Relaxed structures: I4/mmm WSi2(110) on Fm-3m PrH2(111)

3 cells of WSi2(110) on 4 of PrH2(111), with [3-3-1] along [10-1]; the film is strained by +0.5% and −0.1% in the plane and +0.1% along its normal. The learned potential PET-MAD placed the film on the substrate, for up to three pairs of terminations. DFT then relaxed up to 6 Å on each side of the interface, with the rest of the substrate held and the rest of the film rigid, and the same atoms of each slab alone.

The interface (32 H, 16 Pr, 36 Si and 18 W atoms), relaxed in r2SCAN+rVV10:
102
Lattice="7.8369 0 0 -3.9185 6.787 0 0 0 38.4" pbc="T T F"
H -0.004 2.262 6.804
H 3.914 2.262 6.804
H -1.964 5.655 6.804
H 1.955 5.655 6.804
Pr 1.957 3.391 7.747
Pr 5.875 3.391 7.747
Pr -0.002 6.784 7.747
Pr 3.916 6.784 7.747
H 1.95 1.128 8.522
H 5.869 1.128 8.522
H -0.009 4.521 8.522
H 3.909 4.521 8.522
H -0.001 0.001 10.088
H 3.918 0.001 10.088
H -1.96 3.395 10.088
H 1.958 3.395 10.088
Pr 1.96 1.13 10.969
Pr 5.878 1.13 10.969
Pr 0.001 4.524 10.969
Pr 3.919 4.524 10.969
H 0 2.262 11.826
H 3.918 2.262 11.826
H -1.959 5.656 11.826
H 1.959 5.656 11.826
H 1.975 1.147 13.388
H 5.86 1.126 13.374
H 0.019 4.535 13.39
H 3.91 4.519 13.375
Pr -1.988 5.645 14.147
Pr -0.037 2.242 14.155
Pr 3.957 2.291 14.202
Pr 2.006 5.679 14.196
H -1.949 3.426 14.998
H 1.95 3.401 15.014
H -3.887 6.783 15.017
H -0.013 6.775 14.957
H -0.168 2.185 16.472
H 4.002 2.334 16.635
H 2.049 5.708 16.626
H 1.97 1.148 16.701
H -2.019 5.637 16.663
H 0.01 4.56 16.795
Pr 3.912 0.017 17.39
Pr -1.932 3.44 17.434
Pr 1.863 3.354 17.435
Pr 0.03 0.012 17.452
H 3.804 4.441 18.334
H -0.169 2.183 18.415
Si 2.332 1.967 20.104
Si 4.907 2.047 20.116
Si 0.953 4.362 20.136
Si 2.234 6.548 20.07
W -0.327 2.05 20.173
W 3.634 4.295 20.165
Si -2.869 6.552 20.208
Si -1.616 4.316 20.257
W -0.332 6.548 20.329
W 1.619 0.926 22.445
Si 4.261 0.914 22.437
Si 6.859 0.897 22.39
Si 0.335 3.172 22.396
Si 2.951 3.162 22.392
W 1.671 5.418 22.43
Si 4.253 5.422 22.404
W 5.559 3.161 22.461
Si -0.969 5.433 22.461
W -0.319 2.037 24.704
Si 2.29 2.036 24.697
Si 4.91 2.038 24.712
Si -1.625 4.293 24.707
Si 0.995 4.301 24.692
W 3.601 4.297 24.703
Si -2.931 6.569 24.693
W -0.316 6.561 24.705
Si 2.296 6.556 24.692
W 1.641 0.905 26.965
Si 4.25 0.896 26.964
Si 6.873 0.916 26.966
Si 0.332 3.158 26.964
Si 2.955 3.178 26.966
W 5.56 3.168 26.965
Si -0.964 5.44 26.966
W 1.641 5.43 26.965
Si 4.25 5.42 26.964
W -0.317 2.038 29.167
Si 2.295 2.037 29.238
Si 4.909 2.039 29.24
Si -1.623 4.3 29.238
Si 0.991 4.302 29.24
W 3.602 4.301 29.167
Si -2.928 6.564 29.24
W -0.317 6.563 29.167
Si 2.295 6.562 29.238
W 1.647 0.907 31.359
W 5.565 3.169 31.359
W 1.647 5.432 31.359
Si 4.242 0.883 31.514
Si 6.884 0.931 31.521
Si 0.324 3.146 31.514
Si 2.966 3.194 31.521
Si 4.242 5.408 31.514
Si -0.953 5.456 31.521

The strained slab of I4/mmm WSi2(110) alone (36 Si and 18 W atoms), relaxed in r2SCAN+rVV10:
54
Lattice="7.8369 0 0 -3.9185 6.787 0 0 0 25.6" pbc="T T F"
Si 2.267 2.017 7.099
Si 4.906 2.063 7.098
Si -1.651 4.28 7.099
Si 0.988 4.326 7.098
Si 2.267 6.542 7.099
Si -2.931 6.588 7.098
W -0.332 2.04 7.242
W 3.587 4.303 7.242
W -0.332 6.565 7.242
W 1.628 0.909 9.42
Si 4.235 0.901 9.372
Si 6.857 0.918 9.372
Si 0.317 3.164 9.372
Si 2.939 3.18 9.372
W 5.546 3.172 9.42
Si -0.98 5.442 9.372
W 1.628 5.434 9.42
Si 4.235 5.426 9.372
W -0.331 2.041 11.665
Si 2.28 2.039 11.657
Si 4.895 2.043 11.657
Si -1.638 4.301 11.657
Si 0.977 4.306 11.657
W 3.588 4.303 11.665
Si -2.942 6.568 11.657
W -0.331 6.566 11.665
Si 2.28 6.564 11.657
W 1.628 0.91 13.923
Si 4.237 0.901 13.922
Si 6.86 0.92 13.925
Si 0.319 3.163 13.922
Si 2.941 3.183 13.925
W 5.547 3.172 13.923
Si -0.977 5.445 13.925
W 1.628 5.435 13.923
Si 4.237 5.425 13.922
W -0.33 2.043 16.125
W 3.589 4.305 16.125
W -0.33 6.568 16.125
Si 2.282 2.042 16.197
Si 4.896 2.044 16.199
Si -1.636 4.304 16.197
Si 0.978 4.307 16.199
Si -2.941 6.569 16.199
Si 2.282 6.567 16.197
W 1.634 0.912 18.317
W 5.552 3.174 18.317
W 1.634 5.436 18.317
Si 4.229 0.888 18.473
Si 6.871 0.936 18.48
Si 0.311 3.15 18.473
Si 2.953 3.199 18.48
Si 4.229 5.413 18.473
Si -0.966 5.461 18.48
